Relaxed crystal structures

Fe6Sn2Si (P-62m), relaxed in r2SCAN:
{"group": "P-62m", "cell": {"a": 6.858, "c": 3.095}, "sites": [["Fe", "3f", 0.2467, 0, 0], ["Fe", "3g", 0.6473, 0, 0.5], ["Sn", "2c", "1/3", "2/3", 0], ["Si", "1b", 0, 0, 0.5]]}
